Relaxed structures: Fd-3m C(111) on R-3c TeO3(0001)

8 cells of C(111) on 2 of TeO3(0001), with [10-1] along [2-1-10]; the film is strained by −3.0% and −3.0% in the plane and +0.3% along its normal. The learned potential PET-MAD placed the film on the substrate, for up to three pairs of terminations. DFT then relaxed up to 6 Å on each side of the interface, with the rest of the substrate held and the rest of the film rigid, and the same atoms of each slab alone.

The interface (C112H8O54Te18), relaxed in r2SCAN+rVV10:
192
Lattice="2.4415 4.2288 0 -7.3246 4.2288 0 0 0 50.4" pbc="T T F"
O -3 1.966 7.442
O 0.352 1.129 7.814
O 1.716 4.545 8.011
Te -2.31 1.37 8.993
Te -5.026 5.646 8.977
O -0.688 4.101 9.848
O -5.611 4.107 9.923
O -3.314 5.719 10.002
O -3.275 2.679 10.063
O 1.573 2.761 10.108
O -0.813 1.506 10.176
Te -2.426 6.992 11.157
Te 0.011 2.85 11.252
O -4.025 4.127 12.237
O -4.025 7.141 12.243
O 0.746 1.42 12.29
O -1.587 2.915 12.271
O 0.855 4.203 12.274
O -1.706 5.593 12.25
Te -7.307 4.229 13.394
Te -2.459 4.228 13.392
O -0.877 1.299 14.479
O -3.128 2.819 14.479
O -5.761 4.339 14.479
O -0.878 4.339 14.479
O -3.319 5.528 14.479
O -5.57 7.048 14.479
Te -2.442 1.41 15.566
Te -4.883 5.638 15.566
O 0.877 1.52 16.652
O -1.564 2.709 16.652
O -4.197 4.229 16.652
O 0.686 4.229 16.652
O -1.564 5.749 16.652
O -4.005 6.938 16.652
Te -4.883 2.819 17.739
Te 0 2.819 17.739
O -0.687 1.41 18.826
O -3.319 2.929 18.826
O 1.564 2.929 18.826
O -5.761 4.119 18.826
O -0.878 4.119 18.826
O -3.128 5.638 18.826
Te 0 0 19.913
Te -2.442 4.229 19.913
O -1.755 2.819 20.999
O -4.005 4.339 20.999
O 0.878 4.339 20.999
O -6.447 5.528 20.999
O -1.564 5.528 20.999
O -4.197 7.048 20.999
Te -2.42 1.414 22.101
Te -4.902 5.632 22.106
O -3.352 2.728 23.112
O -0.853 1.54 23.195
O -5.617 4.198 23.165
O -0.638 4.249 23.212
O -3.314 5.723 23.151
O -5.736 6.928 23.27
Te -2.439 7.015 24.24
Te -0.006 2.84 24.355
O -1.734 2.982 25.164
O -4.04 4.209 25.205
O -1.725 5.602 25.331
O 0.58 1.351 25.398
O -3.916 7.094 25.475
O 0.863 3.987 25.664
Te -2.587 4.173 26.432
Te -7.105 4.192 26.636
O -3.917 2.885 27.349
O -1.327 2.981 27.446
O -5.33 5.112 27.364
C -3.972 2.948 28.723
C -5.243 5.073 28.734
C -0.33 0.851 28.799
C -1.513 2.969 28.8
C -2.775 5.054 28.797
C -4.016 7.202 28.793
C 0.894 2.955 28.914
C -0.331 5.093 28.923
C 0.874 4.366 29.147
C -2.784 6.481 29.184
C -0.316 2.248 29.298
C -2.758 2.259 29.294
C -6.461 4.359 29.285
C -3.997 4.367 29.25
C -1.549 4.386 29.295
C -5.219 6.487 29.264
C -6.45 4.362 30.84
C -4.011 4.357 30.824
C -5.217 6.465 30.843
C -2.781 6.47 30.821
C -0.343 2.236 30.857
C -2.777 2.259 30.85
C 0.865 4.348 30.87
C -1.576 4.368 30.858
C -5.23 3.65 31.34
C 2.097 3.647 31.346
C -4.001 5.766 31.346
C -1.565 1.54 31.357
C 0.88 1.539 31.361
C -2.791 3.66 31.362
C -0.354 3.652 31.352
C -1.561 5.776 31.353
C -1.568 1.537 32.902
C 0.874 1.537 32.902
C -5.23 3.652 32.902
C -2.788 3.652 32.902
C -0.347 3.652 32.902
C 2.095 3.652 32.902
C -4.009 5.766 32.902
C -1.568 5.766 32.902
C -0.347 0.833 33.419
C -4.009 2.947 33.419
C -1.568 2.947 33.419
C 0.874 2.947 33.419
C -5.23 5.061 33.419
C -2.788 5.061 33.419
C -0.347 5.061 33.419
C -4.009 7.176 33.419
C -0.347 0.833 34.962
C -4.009 2.947 34.962
C -1.568 2.947 34.962
C 0.874 2.947 34.962
C -5.23 5.061 34.962
C -2.788 5.061 34.962
C -0.347 5.061 34.962
C -4.009 7.176 34.962
C -2.788 2.242 35.48
C -0.347 2.242 35.48
C -6.451 4.357 35.48
C -4.009 4.357 35.48
C -1.568 4.357 35.48
C 0.874 4.357 35.48
C -5.23 6.471 35.48
C -2.788 6.471 35.48
C -2.788 2.242 37.023
C -0.347 2.242 37.023
C -6.451 4.357 37.023
C -4.009 4.357 37.023
C -1.568 4.357 37.023
C 0.874 4.357 37.023
C -5.23 6.471 37.023
C -2.788 6.471 37.023
C -1.568 1.537 37.54
C 0.874 1.537 37.54
C -5.23 3.652 37.54
C -2.788 3.652 37.54
C -0.347 3.652 37.54
C 2.095 3.652 37.54
C -4.009 5.766 37.54
C -1.568 5.766 37.54
C -1.568 1.538 39.08
C 0.874 1.537 39.08
C -5.23 3.652 39.08
C -2.789 3.652 39.08
C -0.347 3.652 39.08
C 2.095 3.652 39.08
C -4.009 5.766 39.08
C -1.568 5.766 39.08
C -0.347 0.833 39.597
C -4.009 2.947 39.597
C -1.568 2.947 39.597
C 0.874 2.947 39.597
C -5.23 5.062 39.597
C -2.789 5.062 39.597
C -0.347 5.062 39.597
C -4.009 7.176 39.597
C -0.347 0.833 41.141
C -4.009 2.947 41.141
C -1.568 2.947 41.141
C 0.874 2.947 41.141
C -5.23 5.062 41.141
C -2.788 5.062 41.141
C -0.347 5.062 41.141
C -4.009 7.176 41.141
C -2.789 2.243 41.631
C -0.347 2.243 41.631
C -6.451 4.357 41.631
C -4.01 4.357 41.631
C -1.568 4.357 41.631
C 0.874 4.357 41.631
C -5.23 6.472 41.631
C -2.789 6.472 41.631
H -2.787 2.244 42.731
H -0.346 2.244 42.731
H -6.449 4.358 42.731
H -4.008 4.358 42.731
H -1.567 4.358 42.731
H 0.875 4.358 42.731
H -5.229 6.472 42.731
H -2.787 6.473 42.731

The strained slab of Fd-3m C(111) alone (C112H8), relaxed in r2SCAN+rVV10:
120
Lattice="2.4415 4.2288 0 -7.3246 4.2288 0 0 0 28" pbc="T T F"
C 0.333 3.894 6.797
C -0.867 4.655 6.805
C -3.329 6.009 6.797
C -4.529 6.77 6.803
C 0.363 2.551 7.003
C -3.3 4.667 7.004
C -0.89 5.999 7.013
C -4.552 8.114 7.011
C -2.022 4.006 7.478
C 1.492 4.548 7.465
C -5.684 6.122 7.477
C -2.171 6.664 7.466
C -0.787 1.836 7.576
C -2.168 2.471 7.595
C -4.45 3.952 7.577
C -5.832 4.587 7.593
C -0.334 2.096 9.13
C -2.657 2.174 9.145
C -3.997 4.21 9.13
C -6.319 4.288 9.143
C -1.579 4.258 9.061
C 0.996 4.281 9.071
C -5.243 6.373 9.06
C -2.667 6.395 9.072
C -0.294 3.549 9.507
C -3.958 5.664 9.507
C -1.486 5.669 9.581
C -5.149 7.783 9.581
C -1.505 1.425 9.686
C -5.168 3.539 9.686
C -2.743 3.558 9.661
C -6.405 5.671 9.661
C -1.504 1.435 11.17
C -5.167 3.549 11.17
C -2.725 3.549 11.17
C -0.284 3.549 11.17
C -6.387 5.663 11.17
C -3.946 5.663 11.17
C -1.504 5.663 11.17
C -5.167 7.778 11.17
C -0.283 0.73 11.688
C -3.946 2.844 11.688
C -1.504 2.844 11.688
C 0.937 2.844 11.688
C -5.167 4.959 11.688
C -2.725 4.959 11.688
C -0.284 4.959 11.688
C -3.946 7.073 11.688
C -0.283 0.73 13.231
C -3.946 2.844 13.231
C -1.504 2.844 13.231
C 0.937 2.844 13.231
C -5.167 4.959 13.231
C -2.725 4.959 13.231
C -0.284 4.959 13.231
C -3.946 7.073 13.231
C -2.725 2.139 13.748
C -0.283 2.139 13.748
C -6.387 4.254 13.748
C -3.946 4.254 13.748
C -1.504 4.254 13.748
C 0.937 4.254 13.748
C -5.167 6.368 13.748
C -2.725 6.368 13.748
C -2.725 2.139 15.292
C -0.284 2.139 15.292
C -6.387 4.254 15.292
C -3.946 4.254 15.292
C -1.504 4.254 15.292
C 0.937 4.254 15.292
C -5.167 6.368 15.292
C -2.725 6.368 15.292
C -1.504 1.435 15.809
C -5.167 3.549 15.809
C -2.725 3.549 15.809
C -0.284 3.549 15.809
C -6.387 5.663 15.809
C -3.946 5.663 15.809
C -1.504 5.663 15.809
C -5.167 7.778 15.809
C -1.504 1.435 17.348
C -5.167 3.549 17.348
C -2.725 3.549 17.348
C -0.284 3.549 17.348
C -6.388 5.664 17.348
C -3.946 5.664 17.348
C -1.504 5.664 17.348
C -5.167 7.778 17.348
C -0.284 0.73 17.865
C -3.946 2.844 17.865
C -1.505 2.845 17.865
C 0.937 2.845 17.865
C -5.167 4.959 17.865
C -2.725 4.959 17.865
C -0.284 4.959 17.865
C -3.946 7.073 17.865
C -0.284 0.73 19.409
C -3.946 2.845 19.409
C -1.504 2.845 19.409
C 0.937 2.845 19.409
C -5.167 4.959 19.409
C -2.725 4.959 19.409
C -0.284 4.959 19.409
C -3.946 7.074 19.409
C -2.725 2.14 19.899
C -0.284 2.14 19.899
C -6.388 4.255 19.899
C -3.946 4.255 19.899
C -1.505 4.255 19.899
C 0.937 4.255 19.899
C -5.167 6.369 19.899
C -2.725 6.369 19.899
H -2.724 2.141 21
H -0.282 2.141 21
H -6.386 4.255 21
H -3.945 4.255 21
H -1.503 4.255 21
H 0.938 4.255 21
H -5.166 6.37 21
H -2.724 6.37 21
